Relaxed surfaces of LaLuO2 (R-3m)

Miller indices refer to the conventional cell with roughly a = 3.4 Å, c = 17.9 Å. A slab's termination, or an adsorbate's site, needn't be the most stable one. Unless it was free, the lattice is the bulk crystal's, which may come from another functional.

A (10-14) slab with H added as an adsorbate (1 H, 6 La, 6 Lu and 12 O atoms), relaxed in RPBE with the first 14 atoms held:
25
Lattice="6.905 0 0 0 7.2975 0 0 0 21.0635" pbc="T T F"
O 0 4.574 6.612
O 3.453 4.574 6.612
La 1.726 2.478 6.757
La 5.179 2.478 6.757
Lu 1.726 6.018 6.842
Lu 5.179 6.018 6.842
O 0 0.278 7.004
O 3.453 0.278 7.004
O 1.726 6.168 9.057
O 5.179 6.168 9.057
Lu 0 0.382 9.282
Lu 3.453 0.382 9.282
La 0 4.031 9.282
La 3.453 4.031 9.282
O 1.728 1.894 9.499
O 5.177 1.894 9.499
O 0 0.484 11.545
O 3.453 0.484 11.573
Lu 1.728 2.049 11.689
Lu 5.177 2.049 11.689
O 0 3.45 11.902
La 1.666 5.586 11.897
La 5.239 5.586 11.897
O 3.453 3.484 11.961
H 0 5.774 13.541

A (10-14) slab with H added as an adsorbate (1 H, 6 La, 6 Lu and 12 O atoms), relaxed in RPBE with the first 14 atoms held:
25
Lattice="6.905 0 0 0 7.2975 0 0 0 21.0635" pbc="T T F"
O 0 4.574 6.612
O 3.453 4.574 6.612
La 1.726 2.478 6.757
La 5.179 2.478 6.757
Lu 1.726 6.018 6.842
Lu 5.179 6.018 6.842
O 0 0.278 7.004
O 3.453 0.278 7.004
O 1.726 6.168 9.057
O 5.179 6.168 9.057
Lu 0 0.382 9.282
Lu 3.453 0.382 9.282
La 0 4.031 9.282
La 3.453 4.031 9.282
O 1.726 1.921 9.451
O 5.179 1.876 9.554
O 0.12 0.46 11.502
O 3.332 0.461 11.501
Lu 1.726 2.067 11.646
La 1.728 5.614 11.758
Lu 5.179 1.944 11.881
La 5.179 5.68 11.883
O 3.478 3.464 11.96
O 6.878 3.466 11.96
H 5.178 0.488 13.447

A (10-14) slab with OH added as an adsorbate (1 H, 6 La, 6 Lu and 13 O atoms), relaxed in RPBE with the first 14 atoms held:
26
Lattice="6.905 0 0 0 7.2975 0 0 0 21.0635" pbc="T T F"
O 0 4.574 6.612
O 3.453 4.574 6.612
La 1.726 2.478 6.757
La 5.179 2.478 6.757
Lu 1.726 6.018 6.842
Lu 5.179 6.018 6.842
O 0 0.278 7.004
O 3.453 0.278 7.004
O 1.726 6.168 9.057
O 5.179 6.168 9.057
Lu 0 0.382 9.282
Lu 3.453 0.382 9.282
La 0 4.031 9.282
La 3.453 4.031 9.282
O 1.73 1.895 9.492
O 5.175 1.895 9.492
O 0 0.497 11.538
O 3.452 0.467 11.561
Lu 1.726 2.049 11.689
Lu 5.178 2.048 11.689
O 0 3.438 11.888
La 1.682 5.573 11.936
La 5.224 5.572 11.937
O 3.452 3.496 11.959
O 0.002 5.677 13.721
H 0.002 6.401 14.367

A (10-14) slab with OH added as an adsorbate (1 H, 6 La, 6 Lu and 13 O atoms), relaxed in RPBE with the first 14 atoms held:
26
Lattice="6.905 0 0 0 7.2975 0 0 0 21.0635" pbc="T T F"
O 0 4.574 6.612
O 3.453 4.574 6.612
La 1.726 2.478 6.757
La 5.179 2.478 6.757
Lu 1.726 6.018 6.842
Lu 5.179 6.018 6.842
O 0 0.278 7.004
O 3.453 0.278 7.004
O 1.726 6.168 9.057
O 5.179 6.168 9.057
Lu 0 0.382 9.282
Lu 3.453 0.382 9.282
La 0 4.031 9.282
La 3.453 4.031 9.282
O 5.177 1.922 9.451
O 1.726 1.872 9.554
O 3.574 0.454 11.497
O 6.768 0.462 11.497
Lu 5.177 2.077 11.649
La 5.18 5.625 11.761
Lu 1.733 1.916 11.912
La 1.733 5.657 11.924
O 0.043 3.456 11.966
O 3.412 3.468 11.963
O 1.812 0.417 13.588
H 1.076 0.401 14.22

A (10-14) slab with OH added as an adsorbate (1 H, 6 La, 6 Lu and 13 O atoms), relaxed in RPBE with the first 14 atoms held:
26
Lattice="6.905 0 0 0 7.2975 0 0 0 21.0635" pbc="T T F"
O 0 4.574 6.612
O 3.453 4.574 6.612
La 1.726 2.478 6.757
La 5.179 2.478 6.757
Lu 1.726 6.018 6.842
Lu 5.179 6.018 6.842
O 0 0.278 7.004
O 3.453 0.278 7.004
O 1.726 6.168 9.057
O 5.179 6.168 9.057
Lu 0 0.382 9.282
Lu 3.453 0.382 9.282
La 0 4.031 9.282
La 3.453 4.031 9.282
O 1.726 1.896 9.523
O 5.179 1.895 9.499
O 3.467 0.491 11.582
O 6.891 0.491 11.582
Lu 1.726 2.05 11.715
Lu 5.179 2.061 11.686
La 5.179 5.6 11.753
O 0.002 3.482 11.936
O 3.451 3.482 11.936
La 1.726 5.63 11.972
O 1.726 6.019 14.137
H 1.726 6.11 15.099

A (10-14) slab (6 La, 6 Lu and 12 O atoms), relaxed in r2SCAN:
24
Lattice="3.3963 0 0 0 7.1889 0 0 0 28.3789" pbc="T T F"
O 0 4.528 7.888
La 1.698 2.456 8.005
Lu 1.698 5.949 8.077
O 0 0.283 8.255
O 1.698 6.107 10.255
Lu 0 0.439 10.456
La 0 3.985 10.489
O 1.698 1.884 10.689
O 0 0.51 12.753
Lu 1.698 1.984 12.961
La 1.698 5.591 12.956
O 0 3.467 13.169
O 1.698 2.117 15.21
Lu 0 3.601 15.418
La 0 7.182 15.423
O 1.698 5.074 15.626
O 0 3.7 17.69
La 1.698 1.599 17.89
Lu 1.698 5.146 17.923
O 0 6.666 18.123
O 1.698 5.301 20.124
Lu 0 6.825 20.302
La 0 3.129 20.374
O 1.698 1.056 20.491

A (10-17) slab (14 La, 14 Lu and 28 O atoms), relaxed in r2SCAN:
56
Lattice="6.7927 0 0 -1.6982 9.1325 0 0 0 29.2233" pbc="T T F"
La 5.082 8.41 7.517
O -0.147 7.169 8.63
O 3.538 7.163 8.635
Lu 1.697 5.739 8.788
Lu 5.095 5.465 8.94
O 3.294 4.244 9.06
O 0.102 4.251 9.071
La 5.097 2.215 9.693
La 1.691 2.307 9.659
O -0.002 0.216 10.478
O 3.402 0.249 10.574
Lu 0.005 7.918 10.722
Lu 3.394 7.904 10.736
O 1.695 6.399 10.847
O 5.099 6.386 10.963
La 0.003 4.413 11.708
La 3.393 4.411 11.705
O 1.706 2.45 12.457
O 5.086 2.452 12.463
Lu 0.001 0.992 12.626
Lu 3.395 0.976 12.662
O -0.012 8.625 12.874
O 3.409 8.626 12.883
La 1.695 6.64 13.645
La 5.097 6.632 13.647
O 3.399 4.646 14.405
O -0.002 4.652 14.43
Lu 1.698 3.171 14.61
Lu 5.094 3.169 14.613
O 0.002 1.689 14.794
O 3.394 1.694 14.818
La -0.003 8.841 15.577
La 3.399 8.833 15.578
O 1.685 6.847 16.34
O 5.107 6.848 16.349
Lu -0.001 5.349 16.597
Lu 3.398 5.365 16.561
O 1.707 3.889 16.76
O 5.087 3.891 16.766
La -0.003 1.928 17.516
La 3.4 1.93 17.518
O -0.004 9.087 18.261
O 3.4 9.074 18.376
Lu 1.7 7.569 18.487
Lu 5.09 7.555 18.501
O 3.391 6.091 18.649
O 0.002 6.124 18.745
La 1.696 4.126 19.53
La 5.101 4.033 19.564
O -0.102 2.09 20.152
O 3.499 2.096 20.164
Lu 1.698 0.875 20.284
Lu 5.096 0.601 20.436
O 1.557 8.31 20.588
O 5.241 8.304 20.593
La 0.013 7.063 21.706

A (20-25) slab (16 La, 16 Lu and 32 O atoms), relaxed in r2SCAN:
64
Lattice="3.3963 0 0 0 26.0178 0 0 0 26.538" pbc="T T F"
Lu 0 8.498 7.875
La 1.698 25.259 8.014
O 1.698 9.859 8.342
La 0 12.057 8.507
O 0 1.07 8.572
O 1.698 14.079 8.762
O 0 24.032 8.86
Lu 0 15.449 9.218
Lu 1.698 2.373 9.26
O 0 3.805 9.676
O 1.698 16.886 9.694
La 1.698 5.917 9.79
La 0 19.061 9.868
O 0 8.118 10.031
O 1.698 21.106 10.144
Lu 1.698 9.534 10.545
Lu 0 22.541 10.475
O 0 10.955 10.972
La 1.698 13.053 11.214
O 1.698 23.911 11.199
La 0 25.945 11.207
O 1.698 2.09 11.396
O 0 15.161 11.379
Lu 0 3.539 11.914
Lu 1.698 16.605 11.885
O 1.698 4.94 12.373
O 0 17.973 12.38
La 0 7.07 12.56
La 1.698 20.063 12.578
O 1.698 9.203 12.795
O 0 22.136 12.773
Lu 0 10.665 13.237
Lu 1.698 23.52 13.301
O 0 24.982 13.743
O 1.698 12.049 13.765
La 1.698 1.097 13.978
La 0 14.122 13.96
O 0 3.227 14.165
O 1.698 16.211 14.158
Lu 1.698 4.628 14.624
Lu 0 17.58 14.653
O 0 6.077 15.142
O 1.698 19.024 15.159
La 1.698 8.24 15.331
O 0 10.274 15.339
La 0 21.132 15.324
O 1.698 23.23 15.566
Lu 0 24.65 15.993
Lu 1.698 11.644 16.063
O 0 13.078 16.394
O 1.698 0.049 16.507
La 0 2.25 16.748
La 1.698 15.124 16.67
O 0 17.299 16.844
O 1.698 4.362 16.862
Lu 0 5.794 17.278
Lu 1.698 18.736 17.32
O 1.698 10.153 17.678
O 0 20.105 17.776
O 1.698 7.097 17.966
La 1.698 22.128 18.031
O 0 24.326 18.195
La 0 8.926 18.524
Lu 1.698 25.687 18.663

A (11-26) slab (7 La, 7 Lu and 14 O atoms), relaxed in r2SCAN:
28
Lattice="5.8826 0 0 1.9609 6.9163 0 0 0 25.623" pbc="T T F"
O 4.305 4.853 8.091
La 5.123 2.753 8.241
Lu 5.91 6.229 8.468
O 5.878 0.26 9.078
O 6.901 4.383 9.316
Lu 2.966 5.341 9.729
La 1.932 1.847 9.912
O 4.926 6.357 10.425
O 3.923 3.497 10.755
La 4.909 1.083 11.33
Lu 5.897 4.494 11.314
O 1.981 5.505 11.867
O 0.983 2.707 12.283
La 1.961 0.245 12.812
Lu 2.941 3.703 12.812
O 4.9 4.699 13.34
O 3.902 1.901 13.756
Lu 5.868 2.912 14.309
La 6.856 6.324 14.293
O 1.96 3.909 14.868
O 0.956 1.049 15.198
La 3.951 5.559 15.711
Lu 2.917 2.065 15.894
O 4.864 3.023 16.307
O 3.927 0.23 16.545
Lu 5.856 1.177 17.155
La 6.642 4.653 17.382
O 1.578 2.554 17.532

A (21-37) slab (22 La, 22 Lu and 44 O atoms), relaxed in r2SCAN:
88
Lattice="7.9508 0 0 -2.2049 14.8272 0 0 0 26.8721" pbc="T T F"
La -1.963 14.533 7.764
Lu -0.351 5.83 8.416
O 5.507 6.366 8.435
Lu 2.474 13.322 8.403
O 0.378 14.006 8.362
O 4.555 12.411 8.534
O 1.682 4.922 8.639
La 4.16 4.547 8.766
La -0.827 11.836 8.913
O 6.953 3.972 9.331
O 1.893 11.377 9.304
Lu 1.056 3.017 9.368
Lu 3.982 10.523 9.445
O 3.111 2.231 9.595
O 5.992 9.593 9.565
La 5.742 1.664 9.817
La 0.641 9.067 9.84
O 0.437 0.997 10.236
Lu 5.365 7.591 10.22
Lu 2.542 0.186 10.316
O 3.295 8.524 10.285
O -0.48 6.661 10.449
O 2.389 14.053 10.474
La 2.111 6.166 10.868
La 5.031 13.553 10.875
O 4.745 5.602 11.259
O -0.303 13.006 11.309
Lu 6.813 4.685 11.402
Lu 1.728 12.085 11.408
O 0.955 3.732 11.493
O 3.835 11.181 11.507
La 3.599 3.236 11.915
La -1.478 10.648 11.938
O 6.224 2.709 12.323
O 1.155 10.107 12.311
Lu 0.341 1.769 12.396
Lu 3.219 9.191 12.409
O 2.42 0.865 12.515
O 5.282 8.27 12.486
La 5.055 0.36 12.917
La -0.047 7.758 12.907
O 2.59 7.234 13.314
O 5.492 14.634 13.325
Lu 4.658 6.311 13.41
O 6.725 5.404 13.547
Lu -0.392 13.727 13.462
O 1.677 12.803 13.558
La 1.416 4.851 13.955
La 4.313 12.28 13.965
O 4.051 4.345 14.357
O -1.015 11.768 14.386
O 0.247 2.502 14.549
Lu 6.131 3.442 14.476
Lu 1.047 10.847 14.463
O 3.112 9.93 14.561
La 5.745 9.389 14.935
La 2.873 1.975 14.957
O 5.517 1.479 15.379
O 0.431 8.856 15.365
Lu 7.609 0.525 15.47
Lu 2.538 7.952 15.464
O 4.57 7.032 15.563
O -0.478 14.436 15.613
La -0.764 6.485 15.997
La 2.156 13.872 16.004
O 1.878 5.984 16.398
O 4.746 13.376 16.423
O 6.034 4.213 16.636
Lu 3.929 5.024 16.556
O 0.972 11.513 16.587
Lu -1.099 12.447 16.652
La 3.625 10.97 17.032
La 0.729 3.546 17.055
O 3.36 2.979 17.277
O 6.226 10.444 17.307
Lu 0.284 9.515 17.427
O 7.469 1.239 17.541
Lu 5.416 2.194 17.504
O 2.373 8.661 17.568
La 5.093 8.202 17.959
La 2.311 0.664 18.106
O 4.79 0.289 18.233
O -0.288 7.626 18.338
O -1.241 13.672 18.437
O 3.888 6.032 18.51
Lu 1.792 6.715 18.469
Lu 4.617 14.207 18.456
La 6.229 5.505 19.108

A (10-17) slab (7 La, 7 Lu and 14 O atoms), relaxed in r2SCAN with the first 10 atoms held:
28
Lattice="3.3963 0 0 -1.6982 9.1325 0 0 0 28.4534" pbc="T T F"
O 1.698 2.44 12.471
Lu 0 0.96 12.671
O 0 8.612 12.872
La 1.698 6.631 13.641
O 0 4.651 14.411
Lu 1.698 3.17 14.612
O 0 1.69 14.812
La 0 8.842 15.582
O 1.698 6.861 16.352
Lu 0 5.381 16.552
La 1.698 8.893 7.713
O 0 7.131 8.637
Lu 1.698 5.62 8.897
O 0 4.256 9.145
La 1.698 2.269 9.7
O 0 0.245 10.472
Lu 0 7.925 10.705
O 1.698 6.399 10.935
La 0 4.41 11.73
O 1.698 3.898 16.759
La 0 1.916 17.488
O 0 9.042 18.243
Lu 1.698 7.516 18.607
O 0 6.048 18.69
La 1.698 4.018 19.442
O 0 2.2 20.147
Lu 1.698 0.666 20.284
O 1.698 8.49 20.504

A (20-25) slab (8 La, 8 Lu and 16 O atoms), relaxed in r2SCAN with the first 12 atoms held:
32
Lattice="3.3963 0 0 -1.6982 13.0089 0 0 0 26.3402" pbc="T T F"
Lu 1.698 4.638 11.226
O 0 6.051 11.709
La 1.698 8.167 11.907
O 0 10.283 12.104
Lu 1.698 11.696 12.588
O 1.698 0.101 13.071
La 0 2.217 13.269
O 1.698 4.332 13.467
Lu 0 5.746 13.95
O 1.698 7.16 14.433
La 0 9.275 14.631
O 1.698 11.391 14.829
La 0 0.25 7.689
O 1.698 2.178 8.102
Lu 0 3.533 8.567
O 1.698 4.973 9.023
La 0 7.129 9.216
O 1.698 9.146 9.526
Lu 0 10.565 9.815
O 1.698 12.021 10.388
La 1.698 1.071 10.519
O 0 3.22 10.711
Lu 0 12.782 15.314
O 0 1.209 15.813
La 1.698 3.356 16.063
O 0 5.476 16.207
Lu 1.698 6.962 16.593
O 0 8.275 17.125
La 1.698 10.304 17.354
O 0 12.373 17.478
Lu 0 0.887 17.977
O 1.698 2.15 18.121

A (2 1 -3 13) slab (24 La, 24 Lu and 48 O atoms), relaxed in r2SCAN:
96
Lattice="7.9508 0 0 -3.5984 17.4368 0 0 0 26.0985" pbc="T T F"
La 4.446 14.427 7.68
O 2.225 13.853 7.999
O -1.042 15.136 7.991
Lu -1.002 7.116 8.347
Lu 1.017 15.611 8.338
La 3.567 8.447 8.674
O 3.172 16.502 8.73
O 4.085 0.316 8.811
O 1.012 7.879 8.779
O -1.644 9.104 8.764
La -2.086 17.149 8.761
Lu 6.085 1.097 9.232
Lu 0.327 9.904 9.323
O 0.235 1.922 9.624
La 2.942 2.582 9.589
O 2.453 10.616 9.611
La 5.167 11.26 9.579
O 5.508 3.164 9.701
O -0.208 11.978 9.702
Lu 1.853 12.781 9.825
Lu -0.416 3.992 10.006
O -0.911 6.215 10.329
La 4.378 5.47 10.367
La -1.441 14.244 10.394
O 1.179 14.931 10.411
O 1.708 4.801 10.5
O 3.903 13.544 10.485
Lu 1.155 6.946 10.808
Lu 3.331 15.69 10.794
O 3.179 7.827 11.239
O 6.231 0.413 11.275
La 5.768 8.481 11.307
O 0.481 9.152 11.324
O -2.615 16.564 11.314
La -0.007 17.211 11.344
Lu 0.371 1.24 11.742
Lu 2.56 9.977 11.743
O -0.275 3.391 12.125
O 1.907 12.108 12.138
O 2.412 2.067 12.191
La 5.036 2.725 12.208
O 4.597 10.779 12.21
La -0.723 11.455 12.221
Lu 1.8 4.195 12.627
Lu 3.948 12.911 12.624
La 6.499 5.65 13.044
O 1.206 6.35 12.997
O 3.362 15.051 13.004
O 3.864 4.977 13.094
O -1.931 13.677 13.101
La 0.727 14.377 13.054
Lu 3.278 7.116 13.474
Lu -2.525 15.833 13.471
O 0.461 0.524 13.908
La -0.003 8.573 13.878
O 2.629 9.248 13.889
La 2.189 17.302 13.891
O 5.319 7.919 13.961
O -0.451 16.636 13.974
Lu 2.502 1.351 14.356
Lu 4.665 10.05 14.356
O 4.593 2.178 14.824
La 7.232 2.816 14.754
O 1.89 3.463 14.785
O -1.206 10.876 14.774
La 1.457 11.547 14.791
O 4.046 12.2 14.86
Lu 3.895 4.338 15.304
Lu -1.88 13.081 15.29
O 3.323 6.484 15.614
O -2.434 15.226 15.598
O 6.046 5.097 15.687
La 0.716 5.784 15.704
La 2.848 14.557 15.732
O 0.186 13.812 15.77
Lu -0.309 16.036 16.093
Lu 5.372 7.247 16.273
O -0.517 8.049 16.397
O 1.718 16.863 16.397
La 7.882 0.008 16.509
O 2.638 0.668 16.474
La 2.058 8.767 16.52
O 4.773 9.412 16.488
Lu -1.053 10.123 16.775
Lu 4.738 1.494 16.867
O 6.739 2.275 17.287
La 1.361 2.878 17.338
O 0.918 10.924 17.334
O -1.737 12.148 17.32
O 4.054 3.525 17.369
La 3.658 11.581 17.424
Lu 6.208 4.416 17.761
Lu 0.277 12.911 17.751
O 0.317 4.892 18.108
O 5 6.174 18.1
La 2.78 5.6 18.419

A (10-11) slab (10 La, 10 Lu and 20 O atoms), relaxed in r2SCAN:
40
Lattice="3.3963 0 0 0 12.2084 0 0 0 30.1557" pbc="T T F"
La 0 0.283 7.772
O 1.698 2.086 8.549
O 0 8.137 8.954
Lu 1.698 9.4 9.206
Lu 0 3.236 9.367
O 1.698 4.597 10.057
O 0 10.758 10.146
La 1.698 0.475 10.697
La 0 6.609 10.674
O 0 2.527 11.394
O 1.698 8.599 11.393
Lu 1.698 3.831 12.188
Lu 0 9.858 12.153
O 0 5.055 12.978
O 1.698 11.153 12.972
La 0 0.966 13.631
La 1.698 7.046 13.628
O 1.698 2.971 14.281
O 0 9.058 14.309
Lu 0 4.233 15.078
Lu 1.698 10.337 15.078
O 0 11.616 15.847
O 1.698 5.496 15.874
La 1.698 1.42 16.528
La 0 7.501 16.525
O 0 3.412 17.177
O 1.698 9.522 17.184
Lu 1.698 4.636 17.967
Lu 0 10.816 18.002
O 0 5.94 18.762
O 1.698 12.075 18.762
La 0 1.857 19.482
La 1.698 7.991 19.459
O 0 9.917 20.009
O 1.698 3.869 20.099
Lu 0 5.23 20.789
Lu 1.698 11.274 20.95
O 0 0.329 21.202
O 1.698 6.381 21.607
La 0 8.183 22.384

A (0001) slab (6 La, 6 Lu and 12 O atoms), relaxed in r2SCAN:
24
Lattice="3.3963 0 0 0 5.8826 0 0 0 33.7148" pbc="T T F"
La 0 0.374 7.952
O 1.698 5.021 9.662
O 0 1.869 9.817
Lu 0 3.915 10.692
Lu 1.698 0.99 10.945
O 1.698 3.016 11.939
O 0 5.803 11.998
La 0 1.969 13.848
La 1.698 4.894 13.84
O 1.698 0.98 15.73
O 0 3.923 15.729
Lu 0 0 16.857
Lu 1.698 2.941 16.857
O 0 1.96 17.986
O 1.698 4.903 17.985
La 1.698 0.989 19.875
La 0 3.913 19.867
O 0 0.079 21.717
O 1.698 2.867 21.776
Lu 1.698 4.893 22.77
Lu 0 1.968 23.023
O 0 4.014 23.898
O 1.698 0.862 24.052
La 0 5.509 25.763

A (21-37) slab (11 La, 11 Lu and 22 O atoms), relaxed in r2SCAN with the first 16 atoms held:
44
Lattice="7.9508 0 0 -2.8729 7.4136 0 0 0 26.4669" pbc="T T F"
O 0.989 2.434 11.288
Lu 1.102 4.691 11.394
O 1.215 6.947 11.499
La 3.627 2.184 11.904
O 3.166 4.833 12.31
Lu 3.279 7.09 12.415
O 6.265 1.933 12.52
La 5.803 4.583 12.925
O -2.609 7.233 13.331
Lu 0.377 2.076 13.436
O 0.49 4.332 13.541
La 0.029 6.982 13.947
O 2.44 2.218 14.352
Lu 2.553 4.475 14.457
O 2.666 6.731 14.563
La 5.078 1.968 14.968
La 0.191 0.32 7.755
O -0.185 2.702 8.34
Lu -0.313 4.895 8.391
O -0.218 7.174 8.527
La 2.266 2.369 8.909
O 1.688 5.026 9.31
Lu 1.786 7.303 9.35
O 4.761 2.093 9.595
La 4.323 4.789 9.819
O 6.811 0.027 10.221
Lu 6.852 2.28 10.297
O -0.97 4.558 10.463
La -1.444 7.206 10.863
O 4.616 4.609 15.375
Lu 4.7 6.928 15.487
O -0.242 1.751 15.596
La -0.666 4.399 16.003
O -1.164 6.993 16.408
Lu 1.825 1.869 16.622
O 1.913 4.139 16.563
La 1.507 6.876 17.046
O 3.936 2.027 17.318
Lu 3.979 4.232 17.413
O 4.077 6.46 17.57
La 6.515 1.922 18.126
O 5.94 4.347 18.26
O 0.747 1.292 18.413
Lu -1.864 6.563 18.452

A (1 0 -1 10) slab (7 La, 7 Lu and 14 O atoms), relaxed in r2SCAN with the first 12 atoms held:
28
Lattice="3.3963 0 0 0 11.5077 0 0 0 26.8668" pbc="T T F"
O 0 9.34 11.347
O 1.698 3.19 11.993
Lu 0 1.764 12.44
La 1.698 7.518 12.44
O 1.698 0.339 12.887
O 0 5.696 13.533
Lu 1.698 4.27 13.98
La 0 10.024 13.98
O 0 2.845 14.427
O 1.698 8.202 15.073
La 1.698 1.022 15.52
Lu 0 6.776 15.52
La 0 11.199 7.762
O 1.698 9.64 8.966
La 1.698 2.356 9.236
Lu 0 8.192 9.472
O 1.698 6.877 9.922
O 0 0.67 10.406
La 0 5.092 10.876
Lu 1.698 10.77 10.886
O 1.698 5.289 15.938
O 0 10.726 16.543
La 0 3.456 17.019
Lu 1.698 9.127 17.261
O 0 7.861 17.378
O 1.698 1.782 18.024
Lu 0 0.245 18.44
O 1.698 10.54 18.894

A (0001) slab (3 La, 3 Lu and 6 O atoms), relaxed in r2SCAN with the first 4 atoms held:
12
Lattice="3.3963 0 0 -1.6982 2.9413 0 0 0 31.8296" pbc="T T F"
O 0 1.961 13.845
Lu 1.698 0.98 14.972
O 0 0 16.099
La 0 1.961 17.985
O 0 0 8.096
Lu 0 1.961 8.851
O 1.698 0.98 10.319
La 0 0 11.977
O 1.698 0.98 19.871
Lu 0 0 20.992
O 0 1.961 22.127
La 1.698 0.98 23.955

A (1 0 -1 13) slab (9 La, 9 Lu and 18 O atoms), relaxed in r2SCAN with the first 13 atoms held:
36
Lattice="3.3963 0 0 -1.6982 14.098 0 0 0 28.1817" pbc="T T F"
Lu 0 8.379 12.191
La 1.698 2.659 12.82
O 1.698 7.01 12.791
O 0 12.406 12.848
Lu 1.698 11.038 13.448
O 0 9.67 14.048
O 0 0.967 14.105
La 0 5.318 14.077
Lu 0 13.697 14.705
La 1.698 7.978 15.334
O 1.698 12.329 15.305
O 1.698 3.626 15.362
Lu 0 2.258 15.962
O 0 1.566 8.056
Lu 1.698 0.425 8.622
O 1.698 4.354 9.211
O 1.698 13.031 9.215
Lu 0 3.152 9.53
O 1.698 1.63 10.413
La 0 11.497 10.368
O 0 7.084 10.493
Lu 1.698 5.822 10.757
O 0 4.305 11.634
O 1.698 9.811 11.614
La 1.698 14.08 11.633
O 1.698 0.901 16.586
O 0 6.331 16.627
La 0 10.569 16.612
Lu 1.698 4.94 17.213
O 1.698 8.883 17.762
O 0 3.597 17.866
La 1.698 13.373 17.853
Lu 0 7.642 18.373
O 1.698 6.251 19.024
La 1.698 2.009 19.163
La 0 4.826 20.386

A (1 0 -1 13) slab (18 La, 18 Lu and 36 O atoms), relaxed in r2SCAN:
72
Lattice="3.3963 0 0 0 28.196 0 0 0 26.9531" pbc="T T F"
La 0 27.97 7.77
O 1.698 9.616 8.042
O 0 23.701 7.989
Lu 1.698 22.485 8.521
Lu 0 8.462 8.625
La 1.698 2.515 8.929
La 0 16.518 9.07
O 1.698 26.453 9.077
O 0 21.146 9.218
O 1.698 7.061 9.299
O 0 12.387 9.254
Lu 1.698 11.139 9.535
Lu 0 25.065 9.624
O 0 0.924 10.234
La 0 5.442 10.329
La 1.698 19.459 10.257
O 1.698 23.708 10.328
O 0 9.66 10.42
O 1.698 15.057 10.389
Lu 1.698 27.752 10.908
Lu 0 13.637 10.958
O 1.698 3.641 11.54
O 0 17.717 11.544
O 0 26.401 11.53
O 1.698 12.306 11.639
La 0 22.047 11.63
La 1.698 8.002 11.704
Lu 0 2.27 12.11
Lu 1.698 16.361 12.182
O 1.698 0.882 12.724
O 0 15.001 12.836
La 1.698 24.726 12.831
La 0 10.659 12.892
O 1.698 20.377 12.903
O 0 6.31 12.966
Lu 1.698 4.917 13.477
Lu 0 19.015 13.477
O 0 3.524 13.987
La 1.698 13.305 14.122
O 1.698 17.654 14.05
O 0 23.03 14.117
La 0 27.372 14.061
O 1.698 8.953 14.229
Lu 0 7.565 14.843
Lu 1.698 21.669 14.771
La 1.698 1.833 15.25
La 0 15.984 15.323
O 1.698 25.725 15.314
O 1.698 6.194 15.413
O 0 11.63 15.423
O 0 20.314 15.409
Lu 1.698 10.279 16.045
Lu 0 24.394 15.995
O 0 0.175 16.533
La 0 4.393 16.624
O 1.698 14.323 16.626
O 1.698 22.974 16.564
O 0 8.911 16.719
La 1.698 18.571 16.696
Lu 0 12.966 17.329
Lu 1.698 26.892 17.418
O 1.698 2.774 17.654
O 0 16.884 17.735
O 0 25.644 17.7
O 1.698 11.578 17.876
La 0 21.513 17.883
La 1.698 7.319 18.024
Lu 0 1.373 18.328
Lu 1.698 15.546 18.432
O 1.698 0.218 18.911
O 0 14.329 18.964
La 0 10.061 19.183

A (2 1 -3 13) slab (12 La, 12 Lu and 24 O atoms), relaxed in r2SCAN with the first 20 atoms held:
48
Lattice="7.9508 0 0 2.1762 8.7184 0 0 0 25.6448" pbc="T T F"
Lu 9.025 7.009 10.879
O 6.236 0.428 11.293
O 3.137 7.817 11.332
La 5.775 8.482 11.313
Lu 0.348 1.236 11.747
O 2.412 2.044 12.201
La 5.049 2.709 12.181
O 7.687 3.374 12.161
Lu 1.799 4.182 12.615
La 6.5 5.654 13.049
O 9.138 6.319 13.03
O 3.862 4.99 13.069
Lu 3.25 7.127 13.483
O 0.461 0.546 13.898
O 5.313 7.935 13.937
La 7.951 8.6 13.918
Lu 2.525 1.354 14.352
O 4.588 2.163 14.805
La 7.225 2.827 14.786
O 1.912 3.492 14.766
La 2.223 5.632 7.788
O 7.947 5.094 8.005
O 4.714 6.404 7.985
Lu 6.772 6.866 8.343
La 3.687 8.405 8.748
O 4.109 0.296 8.81
O 8.954 7.742 8.776
Lu 6.115 1.084 9.222
O 8.203 1.884 9.626
La 3.003 2.533 9.585
O 5.544 3.161 9.672
Lu 7.592 4.021 9.842
O 1.71 4.854 10.448
La 4.328 5.525 10.417
O 6.927 6.199 10.422
Lu 3.907 4.358 15.284
O 3.352 6.508 15.599
La 8.645 5.842 15.729
O 5.971 5.096 15.761
Lu 5.45 7.289 16.073
O 7.483 8.067 16.397
La 7.916 0.035 16.543
O 2.637 0.661 16.472
Lu 4.751 1.404 16.814
O 4.065 3.435 17.319
O 6.729 2.205 17.35
La 1.491 2.881 17.404
Lu 6.07 4.197 17.748
